Relaxed point defects in Se2In2Te (R3m)

Each is one defect in a periodic cell, named by the atoms that it adds and removes. Nearby atoms may have rearranged, and its site needn't be the most stable one. Unless it was free, the lattice is the bulk crystal's, which may come from another functional.

One Se vacancy (In20Se19Te10, charge +2), loosely relaxed in r2SCAN+rVV10:
49
Lattice="10.3787 -3.5953 0 -4.1515 2.3969 -9.9451 0 14.3812 0" pbc="T T T"
Se -4.077 9.496 -9.914
Se 0.094 9.513 -9.877
In 6.341 10.757 -8.964
In 4.242 7.162 -8.874
In 0.056 14.283 -8.893
In 4.225 -0.018 -8.849
In 6.282 3.472 -8.764
In 2.209 3.6 -8.802
In -1.994 10.73 -8.83
In 2.17 10.745 -8.79
In 0.067 7.084 -8.746
Se 6.182 10.708 -6.408
Se 4.106 -0.013 -6.283
Se 2.023 3.645 -6.255
Se 4.034 7.239 -6.325
Se -2.168 10.728 -6.275
Se -0.076 14.309 -6.323
Se 6.158 3.488 -6.189
Se -0.112 7.104 -6.172
Se 1.979 10.814 -6.223
In 2.031 1.259 -4.871
In 4.081 4.944 -4.826
In 8.246 11.75 -4.779
In 4.161 12.011 -4.812
In 6.125 8.384 -4.733
In -0.15 11.982 -4.69
In 8.278 4.862 -4.603
In 2.016 8.499 -4.639
In 6.067 1.365 -4.446
In 0.076 5.032 -4.337
Te 6.32 -1.156 -3.352
Te -0.094 2.445 -3.307
Te 6.137 6.029 -3.134
Te 8.196 9.558 -3.096
Te 4.147 9.732 -3.144
Te 2.059 13.361 -3.12
Te 3.978 2.545 -3
Te 8.234 2.501 -2.986
Te 2.189 6.188 -3.002
Te -0.029 9.684 -3.048
In 2.292 1.068 -0.97
Se 4.463 -0.147 -0.07
Se 8.344 7.152 -0.054
Se 2.163 10.705 -0.116
Se -0.034 14.332 -0.147
Se 8.38 -0.027 -0.036
Se 2.126 3.616 -0.011
Se 6.282 3.57 -0.015
Se 6.31 10.716 -0.02

One Se vacancy (In20Se19Te10, charge -2), relaxed in r2SCAN+rVV10:
49
Lattice="10.3787 -3.5953 0 -4.1515 2.3969 -9.9451 0 14.3812 0" pbc="T T T"
Se 4.342 2.126 -9.916
Se 4.228 9.651 -9.937
Se -2.257 13.385 -9.883
In -2.228 3.158 -9.044
In 4.253 -0.51 -8.896
In 6.382 3.469 -8.884
In 0.027 7.079 -8.882
In 4.23 7.243 -8.878
In 2.058 10.709 -8.917
In -2.116 10.918 -8.874
In 6.112 11.586 -8.913
In -0.027 14.39 -8.875
In 2.306 3.456 -8.835
Se 2.014 10.771 -6.357
Se 6.19 10.853 -6.375
Se 4.09 0.025 -6.324
Se 2.069 3.545 -6.287
Se -2.025 3.62 -6.348
Se 6.217 3.557 -6.325
Se -0.048 7.144 -6.324
Se 4.124 7.146 -6.321
Se -2.147 10.776 -6.311
Se -0.032 14.351 -6.311
In 8.241 -2.295 -4.782
In 6.272 1.179 -4.776
In 2.039 8.438 -4.766
In 4.206 12.07 -4.775
In 2.078 1.208 -4.665
In -0.059 4.803 -4.672
In 4.109 4.798 -4.703
In 8.263 4.805 -4.713
In 6.202 8.45 -4.705
In -0.033 12.036 -4.712
Te 2.044 6.065 -3.167
Te -0.037 9.64 -3.168
Te 4.106 9.662 -3.193
Te 6.231 -1.119 -3.104
Te -0.012 2.401 -3.12
Te 4.199 2.424 -3.142
Te 8.276 2.451 -3.104
Te 6.196 6.056 -3.147
Te 8.289 9.698 -3.141
Te 2.08 13.191 -3.137
Se 2.172 3.438 -0.07
Se 6.085 10.698 -0.093
Se 4.373 -0.022 -0.029
Se 6.333 3.527 -0.009
Se 0.044 7.142 -0.037
Se 4.081 7.154 -0.024

One Se vacancy (In20Se19Te10, charge +1, atomic moments summing to 0.6 μB), loosely relaxed in r2SCAN+rVV10:
49
Lattice="10.3787 -3.5953 0 -4.1515 2.3969 -9.9451 0 14.3812 0" pbc="T T T"
Se -4.092 9.552 -9.941
Se 0.099 9.55 -9.908
Se 6.171 13.102 -9.854
In 6.282 10.707 -8.871
In -0.007 14.391 -8.899
In 4.162 -0.003 -8.849
In 6.292 3.52 -8.836
In 2.103 3.567 -8.819
In 0.081 7.135 -8.76
In 4.214 7.144 -8.845
In -1.988 10.74 -8.829
In 2.163 10.784 -8.828
Se 4.109 0.001 -6.295
Se 6.194 3.537 -6.27
Se 4.071 7.188 -6.29
Se 6.171 10.635 -6.321
Se -2.127 10.73 -6.272
Se 2.016 10.797 -6.267
Se -0.086 14.346 -6.313
Se 1.986 3.615 -6.25
Se -0.035 7.119 -6.201
In 2.053 1.227 -4.822
In 4.108 4.888 -4.794
In 4.159 11.995 -4.793
In 2.045 8.486 -4.663
In 8.282 11.733 -4.713
In -0.093 11.976 -4.707
In 6.078 1.372 -4.597
In 8.327 4.84 -4.646
In 6.154 8.37 -4.639
In 0.161 4.966 -4.378
Te 6.335 -1.123 -3.384
Te -0.057 2.417 -3.157
Te 8.274 2.434 -3.102
Te 4.06 2.539 -3.063
Te 6.196 5.986 -3.128
Te -0.013 9.66 -3.072
Te 4.148 9.707 -3.104
Te 2.071 13.265 -3.149
Te 2.209 6.188 -3.001
Te 8.258 9.539 -3.044
In 2.04 1.173 -1.132
Se 4.328 -0.075 -0.093
Se 2.115 10.726 -0.073
Se 8.345 -0.009 -0.018
Se 6.276 3.559 -0.01
Se 2.16 3.712 -0.014
Se 8.329 7.124 -0.036
Se 6.241 10.776 -0.014

One Se vacancy (In20Se19Te10, charge -3, atomic moments summing to 0.6 μB), relaxed in r2SCAN+rVV10:
49
Lattice="10.3787 -3.5953 0 -4.1515 2.3969 -9.9451 0 14.3812 0" pbc="T T T"
Se 4.282 2.279 -9.943
Se 0.131 2.384 -9.904
Se 2.134 5.927 -9.944
Se -2.157 13.252 -9.89
In -2.42 3.242 -9.114
In 4.498 -0.403 -8.957
In 6.158 11.432 -9.032
In 6.336 3.524 -8.895
In 0.023 7.119 -8.868
In 4.196 7.218 -8.874
In 2.097 10.759 -8.9
In -2.051 10.853 -8.861
In 0.006 14.364 -8.869
In 2.228 3.478 -8.831
Se -2.049 3.604 -6.368
Se 6.191 10.809 -6.381
Se 4.067 0.02 -6.315
Se 2.061 3.551 -6.277
Se 6.203 3.559 -6.333
Se -0.041 7.142 -6.313
Se 4.121 7.144 -6.322
Se -2.131 10.75 -6.301
Se 2.009 10.761 -6.339
Se -0.035 14.33 -6.299
In 8.237 -2.315 -4.804
In 6.24 1.153 -4.802
In 4.205 12.057 -4.78
In -0.075 4.774 -4.682
In 4.114 4.795 -4.71
In 8.261 4.804 -4.711
In 2.047 8.433 -4.744
In 6.212 8.485 -4.722
In -0.024 12.044 -4.681
In 2.101 1.195 -4.644
Te 2.035 6.052 -3.172
Te 6.191 6.073 -3.167
Te -0.039 9.636 -3.153
Te 4.115 9.649 -3.176
Te 6.23 -1.139 -3.109
Te -0.016 2.383 -3.112
Te 4.2 2.433 -3.124
Te 8.259 2.447 -3.122
Te 8.293 9.691 -3.117
Te 2.091 13.184 -3.1
Se 2.16 3.548 -0.058
Se 0.043 7.177 -0.024
Se 4.147 7.159 -0.028
Se 8.324 7.186 -0.014
Se 6.177 10.745 -0.028

One Te vacancy (In20Se20Te9, charge +2), relaxed in r2SCAN+rVV10:
49
Lattice="10.3787 -3.5953 0 -4.1515 2.3969 -9.9451 0 14.3812 0" pbc="T T T"
In 6.277 3.584 -8.995
In 2.139 10.76 -8.953
In 4.262 -0.051 -8.853
In -2.055 3.569 -8.882
In 6.303 10.778 -8.904
In 0.061 14.357 -8.94
In 2.138 3.591 -8.768
In 0.07 7.175 -8.81
In 4.212 7.173 -8.815
In -2.006 10.759 -8.829
Se 6.182 3.733 -6.436
Se 1.852 10.638 -6.401
Se 0.134 14.239 -6.377
Se 4.196 -0.088 -6.266
Se -2.14 3.557 -6.302
Se -0.043 7.143 -6.251
Se 4.091 7.156 -6.253
Se -2.123 10.757 -6.266
Se 6.183 10.789 -6.329
Se 2.039 3.557 -6.211
In 6.206 1.47 -5.064
In 3.836 11.834 -5.089
In -1.866 15.458 -5.102
In 8.293 4.826 -4.676
In 6.191 8.372 -4.704
In 2.007 1.291 -4.562
In 4.121 4.827 -4.627
In 0.012 4.86 -4.62
In 2.075 8.385 -4.631
In -0.084 12.019 -4.567
Te 4.231 2.353 -3.155
Te 8.172 2.365 -3.172
Te 4.201 9.775 -3.177
Te 8.204 9.787 -3.177
Te 2.171 13.221 -3.175
Te -0.219 2.438 -3.149
Te 6.22 6.043 -3.088
Te -0.021 9.623 -3.085
Te 2.074 6.038 -3.028
Se 2.158 3.563 -0.073
Se 0.042 7.215 -0.084
Se 4.183 7.153 -0.076
Se 8.376 7.161 -0.078
Se 2.135 10.748 -0.08
Se 6.324 10.794 -0.085
Se 0.071 14.355 -0.132
Se 4.223 0.009 -0.014
Se 8.293 -0.049 -0.045
Se 6.282 3.571 -0.007

One Te vacancy (In20Se20Te9, charge +1, atomic moments summing to 0.6 μB), relaxed in r2SCAN+rVV10:
49
Lattice="10.3787 -3.5953 0 -4.1515 2.3969 -9.9451 0 14.3812 0" pbc="T T T"
In 6.275 3.601 -8.971
In 2.134 10.766 -8.953
In 4.241 -0.044 -8.854
In -2.045 3.568 -8.889
In 6.305 10.778 -8.904
In 0.065 14.363 -8.945
In 2.136 3.594 -8.76
In 0.057 7.174 -8.812
In 4.213 7.175 -8.811
In -2.008 10.765 -8.825
Se 6.188 3.743 -6.416
Se 1.845 10.608 -6.406
Se 0.177 14.223 -6.387
Se 4.225 -0.125 -6.281
Se -2.115 3.535 -6.329
Se -0.034 7.119 -6.256
Se 4.102 7.151 -6.256
Se -2.111 10.753 -6.266
Se 6.196 10.785 -6.344
Se 2.051 3.557 -6.211
In 3.816 11.84 -5.087
In -1.845 15.451 -5.125
In 6.193 1.454 -5.023
In 8.293 4.821 -4.684
In 6.189 8.382 -4.706
In 2.025 1.281 -4.556
In -0.013 4.85 -4.613
In 4.112 4.829 -4.631
In 2.068 8.384 -4.633
In -0.088 12.023 -4.567
Te -0.214 2.427 -3.151
Te 4.19 9.784 -3.18
Te 8.2 9.794 -3.181
Te 4.193 2.399 -3.119
Te 8.172 2.393 -3.147
Te 6.216 6.046 -3.1
Te -0.034 9.628 -3.091
Te 2.15 13.216 -3.148
Te 2.064 6.036 -3.04
Se 2.14 3.566 -0.073
Se 0.047 7.224 -0.089
Se 4.184 7.154 -0.076
Se 8.373 7.162 -0.074
Se 2.143 10.749 -0.086
Se 6.316 10.788 -0.109
Se 0.069 14.357 -0.125
Se 4.24 0.009 -0.034
Se 8.304 -0.031 -0.038
Se 6.286 3.574 -0.003

One In vacancy (In19Se20Te10, charge -3), relaxed in r2SCAN+rVV10:
49
Lattice="10.3787 -3.5953 0 -4.1515 2.3969 -9.9451 0 14.3812 0" pbc="T T T"
Se -0.08 2.471 -9.818
In 4.342 -0.092 -8.897
In 2.068 3.474 -8.887
In 6.433 3.51 -8.908
In -0.047 7.102 -8.899
In 4.206 7.152 -8.87
In -2.006 10.792 -8.877
In 2.134 10.775 -8.858
In 6.284 10.893 -8.907
In 0.092 14.499 -8.877
Se -2.121 3.582 -6.359
Se 6.154 10.747 -6.35
Se 4.086 -0.076 -6.333
Se 2.054 3.545 -6.312
Se 6.187 3.552 -6.35
Se 4.111 7.133 -6.325
Se -0.058 7.158 -6.331
Se -2.121 10.73 -6.331
Se 2.008 10.724 -6.312
Se -0.036 14.337 -6.311
In 6.337 1.121 -4.774
In -0.179 4.733 -4.773
In 8.271 -2.201 -4.738
In 2.044 1.241 -4.7
In 4.1 4.779 -4.722
In 8.242 4.773 -4.741
In 2.004 8.392 -4.72
In 6.198 8.448 -4.744
In 4.144 12.03 -4.709
In -0.039 12.051 -4.706
Te 4.218 2.39 -3.197
Te 1.987 6.014 -3.215
Te 6.187 6.06 -3.183
Te 4.098 9.626 -3.17
Te -0.066 9.657 -3.161
Te 8.255 9.708 -3.209
Te 6.178 -1.171 -3.059
Te 0.005 2.442 -3.075
Te 8.275 2.474 -3.077
Te 2.06 13.236 -3.137
Se 2.16 3.535 -0.098
Se 0.138 0.011 -0.038
Se 8.391 -0.028 0
Se 6.273 3.553 -0.009
Se 0.062 7.188 -0.05
Se 4.215 7.179 -0.048
Se 8.347 7.159 -0.043
Se 2.142 10.797 -0.015
Se 6.28 10.77 -0.017

One interstitial Se atom (In20Se21Te10, charge -2), loosely relaxed in r2SCAN+rVV10:
51
Lattice="10.3787 -3.5953 0 -4.1515 2.3969 -9.9451 0 14.3812 0" pbc="T T T"
In 4.265 -0.041 -8.871
In 2.128 3.646 -8.864
In 6.284 3.563 -8.9
In 2.102 10.734 -8.905
In 0.066 14.358 -8.906
In -2.059 3.573 -8.84
In 0.127 7.186 -8.834
In -2.14 10.829 -8.777
In 4.347 7.251 -8.707
In 6.281 10.632 -8.735
Se 6.308 8.412 -7.161
Se -1.137 10.19 -6.529
Se 6.219 11.851 -6.481
Se 6.113 3.565 -6.353
Se 3.294 6.654 -6.445
Se 2.301 10.714 -6.351
Se -0.121 14.276 -6.363
Se 4.011 0.111 -6.331
Se 1.891 3.423 -6.321
Se -2.028 3.736 -6.282
Se -0.167 7.015 -6.264
In 1.977 1.204 -4.769
In 8.253 4.797 -4.75
In 1.955 8.362 -4.752
In 0.007 11.925 -4.792
In 8.265 -2.282 -4.744
In 6.187 1.225 -4.749
In 4.047 4.759 -4.714
In 4.166 12.058 -4.733
In 0.003 4.839 -4.635
In 6.167 8.449 -4.56
Te 6.186 6.008 -3.257
Te 8.306 9.653 -3.267
Te 4.096 2.411 -3.16
Te 4.082 9.63 -3.205
Te 2.021 13.215 -3.209
Te 6.192 -1.101 -3.086
Te -0.048 2.439 -3.126
Te 8.229 2.463 -3.119
Te -0.011 9.604 -3.094
Te 2.048 6.033 -3.049
Se 4.185 0.003 -0.051
Se 8.327 -0.022 -0.071
Se 6.284 3.596 -0.118
Se 0.033 7.131 -0.111
Se 4.204 7.154 -0.115
Se 8.331 7.19 -0.122
Se 2.168 10.774 -0.145
Se 6.308 10.767 -0.078
Se 0.072 14.347 -0.11
Se 2.151 3.578 -0.045

One interstitial Te atom (In20Se20Te11, charge -2), loosely relaxed in r2SCAN+rVV10:
51
Lattice="10.3787 -3.5953 0 -4.1515 2.3969 -9.9451 0 14.3812 0" pbc="T T T"
Se -2.02 5.977 -9.937
Se -0.038 9.574 -9.9
In -3.931 14.261 -9.611
In 0.084 14.312 -8.971
In 2.171 3.583 -8.938
In 4.275 7.181 -8.919
In 2.117 10.715 -8.859
In 4.287 -0.075 -8.823
In 6.264 3.539 -8.786
In -1.976 3.555 -8.814
In 0.075 7.179 -8.79
In -2.187 10.867 -8.792
Te 6.921 9.334 -7.255
Se 1.925 3.529 -6.4
Se 3.965 6.934 -6.389
Se 5.964 11.801 -6.362
Se -0.132 14.3 -6.427
Se 4.002 0.074 -6.302
Se 6.136 3.541 -6.253
Se -2.136 3.736 -6.274
Se 2.097 10.682 -6.302
Se -0.028 7.113 -6.246
Se -1.887 10.183 -6.127
In 1.903 1.182 -4.9
In 4.016 4.68 -4.818
In 2.022 8.365 -4.77
In -0.094 11.842 -4.803
In 8.072 -2.263 -4.695
In 6.054 1.232 -4.694
In -0.048 4.843 -4.719
In 6.269 8.096 -4.718
In 4.194 12.007 -4.435
In 8.297 4.814 -4.19
Te 4.242 9.466 -3.255
Te 8.267 9.638 -3.29
Te -0.086 2.414 -3.232
Te 1.95 13.218 -3.248
Te 3.955 2.402 -3.148
Te 2.047 6.022 -3.147
Te 8.2 2.312 -3.047
Te 5.99 5.91 -2.994
Te 6.185 -1.006 -2.883
Te 0.12 9.637 -2.911
Se 2.505 10.71 -0.572
Se 8.212 7.116 -0.276
Se 0.12 0.087 -0.201
Se 8.391 -0.073 -0.058
Se 4.214 0.004 -0.085
Se 6.254 3.589 -0.087
Se 0.008 7.035 -0.132
Se 6.387 10.72 -0.063

One interstitial Te atom (In20Se20Te11, charge -1, atomic moments summing to 0.6 μB), loosely relaxed in r2SCAN+rVV10:
51
Lattice="10.3787 -3.5953 0 -4.1515 2.3969 -9.9451 0 14.3812 0" pbc="T T T"
In -2.004 10.705 -9.089
In 6.25 10.768 -9.074
In 4.27 -0.028 -8.901
In 6.316 3.535 -8.904
In 2.153 3.568 -8.897
In 0.109 7.156 -8.921
In 2.127 10.76 -8.899
In -1.996 3.591 -8.84
In 4.217 7.147 -8.825
In 0.101 14.326 -8.841
Te 6.975 8.927 -6.666
Se -1.66 10.332 -6.537
Se 6.141 11.498 -6.475
Se 4.025 0.004 -6.356
Se 1.919 3.479 -6.355
Se 6.106 3.542 -6.37
Se -0.107 7.088 -6.367
Se 2.142 10.722 -6.354
Se -2.101 3.668 -6.299
Se 3.823 6.932 -6.335
Se -0.098 14.296 -6.296
In 1.948 1.183 -4.788
In 6.124 1.218 -4.778
In 3.955 4.719 -4.785
In 1.942 8.367 -4.849
In 8.195 4.713 -4.734
In -0.05 4.836 -4.726
In -0.01 11.956 -4.726
In 4.097 12.055 -4.674
In 8.217 -2.268 -4.61
In 6.129 8.39 -4.06
Te 4.038 2.395 -3.186
Te 8.221 2.393 -3.163
Te 6.123 5.842 -3.153
Te -0.091 9.584 -3.181
Te 2.009 13.238 -3.154
Te 6.124 -1.079 -3.067
Te -0.02 2.485 -3.141
Te 2.001 6.073 -3.146
Te 3.948 9.684 -3.1
Te 8.377 9.706 -3.03
Se 0.126 0.082 -0.164
Se 4.286 7.13 -0.192
Se 2.239 10.765 -0.18
Se 8.368 -0.029 -0.102
Se 6.294 3.531 -0.118
Se 2.167 3.574 -0.117
Se 0.002 7.122 -0.14
Se 8.282 7.097 -0.148
Se 6.325 10.77 -0.102
Se 4.203 -0.046 -0.041

One interstitial In atom (In21Se20Te10, charge +3), relaxed in r2SCAN+rVV10:
51
Lattice="10.3787 -3.5953 0 -4.1515 2.3969 -9.9451 0 14.3812 0" pbc="T T T"
Se 0.032 9.593 -9.341
In 4.268 0.026 -8.989
In -1.978 3.525 -9.013
In 2.179 3.544 -8.903
In 6.297 3.578 -8.924
In 0.073 6.925 -8.899
In 6.292 10.806 -8.883
In 4.165 7.173 -8.789
In -2.28 10.911 -8.751
In 0.086 14.361 -8.817
In 2.367 10.884 -8.746
Se -2.343 3.412 -6.476
Se 4.09 0.177 -6.433
Se 6.179 3.581 -6.362
Se 0.131 6.963 -6.364
Se 1.971 3.529 -6.336
Se 6.161 10.718 -6.317
Se -0.076 14.308 -6.261
Se 4.086 7.178 -6.205
Se -2.113 10.735 -6.235
Se 2.113 10.807 -6.222
In -0.346 4.561 -5.119
In -1.924 8.222 -5.118
In 4.164 12.258 -5.073
In 4.036 4.807 -4.786
In 8.282 -2.408 -4.693
In 2.002 1.205 -4.662
In 6.16 1.274 -4.684
In 6.257 8.403 -4.69
In 2.089 8.497 -4.608
In -0.006 12.089 -4.554
Te 8.363 2.463 -3.287
Te -0.143 9.591 -3.251
Te 6.155 -1.169 -3.237
Te -0.028 2.537 -3.175
Te 4.101 2.51 -3.156
Te 1.892 6.036 -3.077
Te 6.297 5.952 -3.133
Te 8.238 9.659 -3.064
Te 2.188 13.196 -3.147
Te 4.165 9.759 -3.013
In 4.141 7.189 -1.991
Se 8.385 0.018 -0.177
Se 2.121 3.566 -0.165
Se 0.063 14.343 -0.182
Se 4.267 -0.064 -0.122
Se 6.34 3.553 -0.129
Se 8.369 7.148 -0.063
Se -0.006 7.208 -0.071
Se 2.132 10.795 -0.062
Se 6.289 10.773 -0.067

One interstitial In atom (In21Se20Te10, charge +1), loosely relaxed in r2SCAN+rVV10:
51
Lattice="10.3787 -3.5953 0 -4.1515 2.3969 -9.9451 0 14.3812 0" pbc="T T T"
Se 0.004 9.596 -9.281
In 4.274 0.008 -8.937
In -1.977 3.536 -8.943
In 2.184 3.536 -8.916
In 6.264 3.555 -8.937
In 6.338 10.782 -8.919
In 0.088 14.357 -8.859
In 0.042 6.948 -8.837
In 4.137 7.175 -8.844
In 2.351 10.875 -8.758
In -2.299 10.972 -8.754
Se 4.093 0.068 -6.387
Se -2.239 3.483 -6.394
Se 2.012 3.538 -6.371
Se 6.179 3.535 -6.386
Se 6.209 10.703 -6.374
Se 0.026 7.021 -6.312
Se 4.102 7.161 -6.268
Se -2.08 10.776 -6.254
Se -0.064 14.319 -6.302
Se 2.081 10.792 -6.246
In -0.245 4.656 -4.891
In -2.013 8.3 -4.943
In 4.146 12.156 -4.902
In 4.07 4.774 -4.823
In 2.004 1.22 -4.741
In 6.153 1.275 -4.696
In 6.277 8.394 -4.737
In 2.055 8.465 -4.699
In 8.246 11.973 -4.735
In -0.006 12.088 -4.574
Te 6.207 -1.11 -3.196
Te -0.052 2.423 -3.172
Te 4.078 2.481 -3.179
Te 8.268 2.453 -3.182
Te 6.293 5.916 -3.195
Te 1.913 5.998 -3.176
Te -0.045 9.631 -3.19
Te 8.254 9.67 -3.091
Te 4.166 9.773 -3.149
Te 2.104 13.286 -3.121
In 4.164 7.2 -1.98
Se 8.367 -0.026 -0.209
Se 2.181 10.802 -0.175
Se 0.081 14.359 -0.158
Se 4.25 -0.041 -0.117
Se 2.125 3.551 -0.138
Se 6.281 3.554 -0.134
Se 0.004 7.197 -0.066
Se 8.377 7.165 -0.093
Se 6.313 10.77 -0.08

One interstitial In atom (In21Se20Te10, charge +2, atomic moments summing to 0.6 μB), loosely relaxed in r2SCAN+rVV10:
51
Lattice="10.3787 -3.5953 0 -4.1515 2.3969 -9.9451 0 14.3812 0" pbc="T T T"
Se 0.021 9.595 -9.33
In 4.27 0.018 -8.96
In -1.978 3.531 -8.971
In 2.177 3.541 -8.911
In 6.279 3.566 -8.926
In 0.052 6.943 -8.86
In 6.31 10.798 -8.905
In 4.146 7.176 -8.822
In -2.282 10.938 -8.752
In 2.359 10.883 -8.754
In 0.084 14.357 -8.842
Se 4.088 0.099 -6.407
Se -2.28 3.459 -6.423
Se 1.991 3.535 -6.359
Se 6.185 3.551 -6.372
Se 6.189 10.708 -6.352
Se 0.062 6.999 -6.328
Se -0.065 14.315 -6.285
Se 4.103 7.167 -6.239
Se -2.084 10.757 -6.25
Se 2.099 10.796 -6.237
In -0.288 4.618 -4.975
In -1.98 8.275 -4.996
In 4.157 12.185 -4.964
In 4.06 4.782 -4.816
In 8.262 -2.407 -4.727
In 2.009 1.217 -4.724
In 6.144 1.27 -4.698
In 6.279 8.4 -4.727
In 2.069 8.473 -4.67
In -0.005 12.09 -4.566
Te 6.186 -1.136 -3.211
Te -0.042 2.463 -3.174
Te 4.088 2.495 -3.167
Te 8.294 2.451 -3.224
Te 6.279 5.945 -3.164
Te -0.078 9.621 -3.208
Te 1.921 6.023 -3.129
Te 4.167 9.748 -3.091
Te 8.25 9.671 -3.082
Te 2.14 13.252 -3.14
In 4.154 7.189 -1.996
Se 8.375 -0.003 -0.19
Se 0.072 14.356 -0.17
Se 4.255 -0.053 -0.118
Se 2.122 3.558 -0.143
Se 6.302 3.556 -0.131
Se 0.001 7.204 -0.063
Se 8.371 7.159 -0.082
Se 2.15 10.796 -0.116
Se 6.302 10.775 -0.075

Se in place of one In atom (In19Se21Te10, charge +1), relaxed in r2SCAN+rVV10:
50
Lattice="10.3787 -3.5953 0 -4.1515 2.3969 -9.9451 0 14.3812 0" pbc="T T T"
In -1.974 3.579 -8.909
In 6.292 3.582 -8.865
In 0.075 7.202 -8.873
In 4.231 7.197 -8.885
In -2.011 10.766 -8.881
In 2.147 10.78 -8.882
In 6.309 10.774 -8.937
In 0.078 14.353 -8.85
In 4.247 -0.042 -8.843
In 2.142 3.617 -8.826
Se -2.064 3.525 -6.357
Se 6.156 10.685 -6.384
Se 4.127 -0.049 -6.302
Se 2.032 3.614 -6.292
Se 6.173 3.555 -6.311
Se -0.055 7.208 -6.322
Se 4.101 7.206 -6.329
Se -2.186 10.689 -6.327
Se 2.009 10.768 -6.328
Se -0.079 14.306 -6.311
In 6.196 1.172 -4.851
In 4.04 4.844 -4.85
In 8.234 11.915 -4.882
In -0.127 11.991 -4.872
In 0.021 4.84 -4.829
In 4.191 12.035 -4.85
In 8.279 4.807 -4.667
In 2.03 8.442 -4.706
In 6.166 8.381 -4.675
Se 2.031 1.214 -4.14
Te 6.278 -1.152 -3.209
Te 8.273 2.368 -3.187
Te 6.125 5.954 -3.152
Te 2.028 6.061 -3.16
Te 8.279 9.628 -3.176
Te 4.106 9.728 -3.168
Te -0.038 2.432 -3.063
Te 4.135 2.462 -3.061
Te -0.019 9.719 -3.146
Te 2.063 13.215 -3.058
Se 0.083 0.005 -0.108
Se 4.256 -0.022 -0.066
Se 2.143 3.599 -0.07
Se 6.288 3.596 -0.073
Se 0.056 7.174 -0.089
Se 4.212 7.192 -0.093
Se 8.352 7.186 -0.113
Se 2.158 10.766 -0.099
Se 6.306 10.783 -0.071
Se 8.352 -0.022 -0.02

Te in place of one In atom (In19Se20Te11, charge +1), loosely relaxed in r2SCAN+rVV10:
50
Lattice="10.3787 -3.5953 0 -4.1515 2.3969 -9.9451 0 14.3812 0" pbc="T T T"
In 4.239 -0.044 -8.894
In -1.988 3.58 -8.88
In 2.146 3.6 -8.869
In 6.305 3.584 -8.854
In 0.082 7.186 -8.865
In 4.235 7.183 -8.884
In -1.998 10.767 -8.872
In 2.153 10.764 -8.874
In 6.316 10.768 -8.908
In 0.091 14.348 -8.871
Se 6.161 10.713 -6.356
Se 4.22 -0.118 -6.349
Se -2.067 3.54 -6.325
Se 6.172 3.548 -6.301
Se 2.044 3.76 -6.333
Se -0.061 7.207 -6.314
Se 4.119 7.211 -6.328
Se -2.174 10.695 -6.32
Se 2.001 10.75 -6.318
Se -0.2 14.235 -6.336
In 6.216 1.192 -4.785
In -0.018 4.873 -4.771
In 4.103 4.883 -4.786
In -0.11 11.953 -4.782
In 4.146 11.984 -4.798
In 8.203 11.97 -4.787
In 8.262 4.811 -4.687
In 2.033 8.423 -4.702
In 6.188 8.411 -4.703
Te 2.015 1.22 -4.537
Te 6.205 -1.145 -3.171
Te 8.281 9.645 -3.153
Te 8.262 2.411 -3.149
Te -0.063 2.466 -3.087
Te 4.139 2.473 -3.098
Te 2.041 6.047 -3.144
Te 6.17 6.02 -3.136
Te -0.031 9.657 -3.127
Te 4.112 9.674 -3.149
Te 2.049 13.189 -3.1
Se 0.094 -0.007 -0.108
Se 4.236 -0.021 -0.065
Se 2.146 3.589 -0.061
Se 6.292 3.595 -0.089
Se 0.069 7.169 -0.079
Se 4.218 7.179 -0.084
Se 8.366 7.181 -0.096
Se 2.155 10.764 -0.098
Se 6.302 10.761 -0.093
Se 8.37 -0.019 -0.044

In in place of one Se atom (In21Se19Te10, charge +1), loosely relaxed in r2SCAN+rVV10:
50
Lattice="10.3787 -3.5953 0 -4.1515 2.3969 -9.9451 0 14.3812 0" pbc="T T T"
Se 0.134 9.47 -9.896
In 6.349 3.634 -9.165
In 4.259 -0.08 -8.956
In 2.221 3.503 -8.903
In 4.249 7.167 -8.89
In -1.939 10.786 -8.931
In 6.373 10.789 -8.893
In 0.077 14.371 -8.909
In -2.056 3.672 -8.84
In 0.016 7.016 -8.83
In 2.207 10.732 -8.841
Se 6.214 3.658 -6.614
Se 4.201 -0.05 -6.405
In 7.626 1.211 -6.367
Se 1.977 3.581 -6.377
Se -2.096 10.855 -6.393
Se -0.098 14.385 -6.361
Se -0.501 6.67 -6.25
Se 4.013 7.163 -6.345
Se 2.046 10.702 -6.298
Se 6.212 10.819 -6.308
In 2.116 1.217 -5.02
In 4.116 4.727 -4.961
In 8.235 4.919 -4.901
In 6.163 8.447 -4.764
In 0.019 12.043 -4.799
In 4.05 12.096 -4.787
In 2.187 8.521 -4.53
In 8.157 11.82 -4.494
In -0.043 5.154 -3.97
In 6.37 1.144 -3.943
Te -0.085 2.492 -3.363
Te 6.153 6.029 -3.327
Te -0.045 9.639 -3.265
Te 4.053 2.474 -3.222
Te 2.021 13.367 -3.232
Te 2.325 6.135 -3.058
Te 8.309 9.461 -3.094
Te 4.21 9.763 -3.094
Te 6.128 -1.36 -2.926
Te 8.234 2.84 -2.702
Se 2.171 3.605 -0.335
Se 8.385 -0.071 -0.19
Se 0.122 7.299 -0.167
Se 0.102 14.334 -0.165
Se 8.419 7.17 -0.056
Se 6.285 10.705 -0.05
Se 2.171 10.783 -0.146
Se 4.189 0.01 -0.029
Se 6.289 3.549 -0.038
